Relaxed structures: SrCu

In SrCu, one Sr atom in 16 (7-fold site) was replaced by La or Hf. All runs used one cell of 32 atoms, in which the atoms and the lattice relaxed.

SrCu (Pnma), relaxed in r2SCAN+D3(BJ):
{"group": "Pnma", "cell": {"a": 16.37, "b": 4.381, "c": 6.099}, "sites": [["Cu", "4c", 0.1119, 0.25, 0.78], ["Cu", "4c", 0.1385, 0.75, 0.9614], ["Sr", "4c", 0.035, 0.25, 0.2447], ["Sr", "4c", 0.215, 0.75, 0.496]]}

SrCu (Pnma), relaxed in HSE06:
{"group": "Pnma", "cell": {"a": 16.484, "b": 4.502, "c": 6.399}, "sites": [["Cu", "4c", 0.1119, 0.25, 0.7887], ["Cu", "4c", 0.1387, 0.75, 0.9758], ["Sr", "4c", 0.0342, 0.25, 0.2432], ["Sr", "4c", 0.2156, 0.75, 0.5189]]}

La substituting for Sr (7-fold site) in SrCu (Pnma), 1 in 16, relaxed in r2SCAN:
32
Lattice="-0.0325 4.3966 6.2014 -0.0325 -4.3966 6.2014 16.4331 0 -0.0851" pbc="T T T"
Sr 0.581 1.099 1.546
Cu 6.308 -1.088 1.63
Cu 5.877 1.099 2.734
Sr 12.882 1.099 3.028
Sr 3.532 -1.096 3.118
Cu 10.456 -1.099 3.264
Cu 10.025 1.099 4.361
Sr 7.58 -1.105 4.509
Sr 15.869 -1.102 4.652
Sr 15.869 3.301 4.652
Cu 1.887 -3.297 4.903
Cu 1.827 1.099 4.932
Cu 2.322 -1.116 6.015
Cu 2.322 3.314 6.015
Sr 11.723 -1.098 6.12
Sr 11.723 3.296 6.12
La 4.618 -3.297 6.219
Sr 4.659 1.099 6.201
Cu 14.14 -3.297 6.383
Cu 14.133 1.099 6.38
Cu 14.557 -1.1 7.482
Cu 14.557 3.298 7.482
Sr 8.724 -3.297 7.697
Sr 8.721 1.099 7.703
Cu 6.275 -1.11 7.831
Sr 0.528 1.099 7.752
Cu 5.864 1.099 9.076
Sr 12.856 1.099 9.231
Sr 3.5 -1.102 9.32
Cu 10.424 -1.1 9.465
Cu 10.002 1.099 10.554
Sr 7.548 -1.093 10.71

La substituting for Sr (7-fold site) in SrCu (Pnma), 1 in 16, relaxed in PBEsol:
32
Lattice="-0.0281 4.3479 6.0943 -0.0281 -4.3479 6.0943 16.1217 0 -0.0736" pbc="T T T"
Cu 6.195 -1.078 1.596
Cu 5.762 1.087 2.724
Sr 12.643 1.087 2.984
Sr 3.461 -1.084 3.062
Cu 10.268 -1.087 3.19
Cu 9.829 1.087 4.313
Sr 7.439 -1.092 4.452
Sr 15.566 -1.09 4.568
Sr 15.566 3.264 4.568
Cu 1.846 -3.261 4.793
Cu 1.786 1.087 4.823
Cu 2.292 -1.105 5.931
Cu 2.292 3.279 5.931
Sr 11.5 -1.085 6.024
Sr 11.5 3.259 6.024
La 4.543 -3.261 6.106
Sr 4.578 1.087 6.091
Cu 13.869 -3.261 6.253
Cu 13.864 1.087 6.25
Cu 14.295 -1.087 7.378
Cu 14.295 3.261 7.378
Sr 0.55 -3.261 7.614
Sr 8.565 -3.261 7.569
Sr 0.53 1.087 7.618
Sr 8.563 1.087 7.579
Cu 6.167 -1.096 7.69
Cu 5.749 1.087 8.957
Sr 12.618 1.087 9.079
Sr 3.433 -1.09 9.156
Cu 10.239 -1.087 9.284
Cu 9.807 1.087 10.403
Sr 7.411 -1.082 10.547

La substituting for Sr (7-fold site) in SrCu (Pnma), 1 in 16, relaxed in HSE06:
32
Lattice="-0.0317 4.4965 6.3626 -0.0317 -4.4965 6.3626 16.4233 0 -0.0853" pbc="T T T"
Cu 6.31 -1.103 1.688
Cu 5.866 1.124 2.884
Sr 12.869 1.124 3.021
Sr 3.539 -1.116 3.285
Cu 10.459 -1.124 3.27
Cu 10.006 1.124 4.467
Sr 7.575 -1.132 4.638
Sr 15.865 -1.129 4.769
Sr 15.865 3.377 4.769
Cu 1.883 -3.372 5.037
Cu 1.815 1.124 5.065
Cu 2.336 -1.148 6.247
Sr 11.72 -1.122 6.195
Cu 2.336 3.397 6.247
Sr 11.72 3.37 6.195
La 4.614 -3.372 6.466
Cu 14.125 -3.372 6.468
Sr 4.652 1.124 6.451
Cu 14.12 1.124 6.463
Cu 14.559 -1.125 7.665
Cu 14.559 3.374 7.665
Sr 0.556 -3.372 7.944
Sr 8.709 -3.372 7.898
Sr 8.709 1.124 7.907
Sr 0.53 1.124 7.95
Cu 6.278 -1.145 8.05
Cu 5.848 1.124 9.406
Sr 12.843 1.124 9.386
Sr 3.507 -1.132 9.647
Cu 10.427 -1.124 9.633
Cu 9.985 1.124 10.822
Sr 7.543 -1.116 11

Hf substituting for Sr (7-fold site) in SrCu (Pnma), 1 in 16, relaxed in r2SCAN (doubtful: the result may have an error that comes from the set-up or the analysis):
32
Lattice="-0.0959 4.356 6.2261 -0.0959 -4.356 6.2261 16.1485 0 -0.2513" pbc="T T T"
Cu 6 -0.971 1.342
Sr 0.665 1.089 1.654
Cu 5.585 1.089 2.625
Sr 12.63 1.089 2.925
Cu 10.195 -1.084 3.126
Sr 3.488 -1.175 3.19
Cu 9.736 1.089 4.245
Sr 7.272 -1.192 4.366
Sr 15.631 -1.111 4.586
Sr 15.631 3.289 4.586
Cu 1.79 1.089 5.041
Cu 1.979 -3.267 5.058
Sr 11.448 -1.109 5.997
Sr 11.448 3.287 5.997
Sr 4.552 1.089 6.076
Cu 2.427 -1.166 6.199
Cu 2.427 3.344 6.199
Cu 13.865 -3.267 6.296
Cu 13.832 1.089 6.264
Hf 4.323 -3.267 6.468
Cu 14.262 -1.09 7.399
Cu 14.262 3.268 7.399
Sr 8.498 1.089 7.506
Sr 8.373 -3.267 7.602
Cu 5.904 -1.207 7.568
Sr 0.465 1.089 7.831
Cu 5.723 1.089 8.753
Sr 12.554 1.089 9.126
Cu 10.099 -1.094 9.352
Sr 3.392 -1.003 9.416
Cu 9.675 1.089 10.429
Sr 7.176 -0.986 10.592

Hf substituting for Sr (7-fold site) in SrCu (Pnma), 1 in 16, relaxed in PBEsol (doubtful: the result may have an error that comes from the set-up or the analysis):
32
Lattice="-0.085 4.3189 6.0952 -0.085 -4.3189 6.0952 15.864 0 -0.2221" pbc="T T T"
Cu 5.91 -0.972 1.324
Sr 0.656 1.08 1.604
Cu 5.501 1.08 2.595
Sr 12.415 1.08 2.89
Sr 3.418 -1.148 3.109
Cu 10.031 -1.075 3.058
Cu 9.565 1.08 4.195
Sr 7.161 -1.171 4.307
Sr 15.349 -1.097 4.494
Sr 15.349 3.257 4.494
Cu 1.928 -3.239 4.907
Cu 1.759 1.08 4.901
Sr 11.249 -1.093 5.905
Sr 11.249 3.253 5.905
Sr 4.49 1.08 5.956
Cu 2.399 -1.152 6.063
Cu 13.595 1.08 6.135
Cu 2.399 3.311 6.063
Cu 13.62 -3.239 6.158
Hf 4.281 -3.239 6.285
Cu 14.03 -1.081 7.288
Cu 14.03 3.24 7.288
Sr 8.255 -3.239 7.448
Cu 5.825 -1.188 7.419
Sr 8.347 1.08 7.381
Sr 0.482 1.08 7.667
Cu 5.604 1.08 8.664
Sr 12.345 1.08 8.968
Cu 9.946 -1.085 9.153
Sr 3.333 -1.011 9.204
Cu 9.513 1.08 10.26
Sr 7.076 -0.989 10.402

Hf substituting for Sr (7-fold site) in SrCu (Pnma), 1 in 16, relaxed in r2SCAN+D3(BJ) (doubtful: the result may have an error that comes from the set-up or the analysis):
32
Lattice="-0.0942 4.3418 6.0965 -0.0942 -4.3418 6.0965 16.0188 0 -0.2436" pbc="T T T"
Cu 5.966 -0.972 1.284
Sr 0.665 1.085 1.617
Cu 5.55 1.085 2.554
Sr 12.537 1.085 2.916
Sr 3.452 -1.158 3.08
Cu 10.121 -1.082 3.068
Cu 9.654 1.085 4.185
Sr 7.214 -1.179 4.282
Sr 15.497 -1.102 4.479
Sr 15.497 3.273 4.479
Cu 1.943 -3.256 4.899
Cu 1.77 1.085 4.902
Sr 11.345 -1.1 5.929
Sr 4.524 1.085 5.919
Sr 11.345 3.271 5.929
Cu 2.41 -1.161 6.043
Cu 2.41 3.332 6.043
Cu 13.718 1.085 6.149
Cu 13.747 -3.256 6.173
Hf 4.318 -3.256 6.252
Cu 14.156 -1.088 7.286
Cu 14.156 3.259 7.286
Sr 8.322 -3.256 7.426
Cu 5.871 -1.199 7.381
Sr 8.418 1.085 7.351
Sr 0.474 1.085 7.681
Cu 5.646 1.085 8.629
Sr 12.461 1.085 8.996
Cu 10.027 -1.089 9.164
Sr 3.358 -1.013 9.177
Cu 9.594 1.085 10.253
Sr 7.12 -0.992 10.378

Hf substituting for Sr (7-fold site) in SrCu (Pnma), 1 in 16, relaxed in HSE06 (doubtful: the result may have an error that comes from the set-up or the analysis):
32
Lattice="-0.0838 4.4637 6.3504 -0.0838 -4.4637 6.3504 16.1522 0 -0.2249" pbc="T T T"
Cu 5.995 -0.983 1.405
Sr 0.675 1.116 1.67
Cu 5.584 1.116 2.742
Sr 12.637 1.116 2.938
Cu 10.212 -1.109 3.141
Sr 3.487 -1.181 3.321
Cu 9.73 1.116 4.356
Sr 7.285 -1.212 4.498
Sr 15.645 -1.147 4.691
Sr 15.645 3.378 4.691
Cu 1.783 1.116 5.107
Cu 2.002 -3.348 5.165
Sr 11.465 -1.134 6.074
Sr 11.465 3.366 6.074
Sr 4.555 1.116 6.304
Cu 13.847 1.116 6.334
Cu 13.876 -3.348 6.371
Cu 2.479 -1.22 6.383
Cu 2.479 3.452 6.383
Hf 4.365 -3.348 6.628
Cu 14.291 -1.118 7.566
Cu 14.291 3.35 7.566
Sr 8.49 1.116 7.696
Sr 8.38 -3.348 7.769
Cu 5.911 -1.249 7.755
Sr 0.492 1.116 7.969
Cu 5.701 1.116 9.085
Sr 12.569 1.116 9.261
Cu 10.128 -1.123 9.491
Sr 3.403 -1.051 9.672
Cu 9.69 1.116 10.66
Sr 7.201 -1.02 10.849
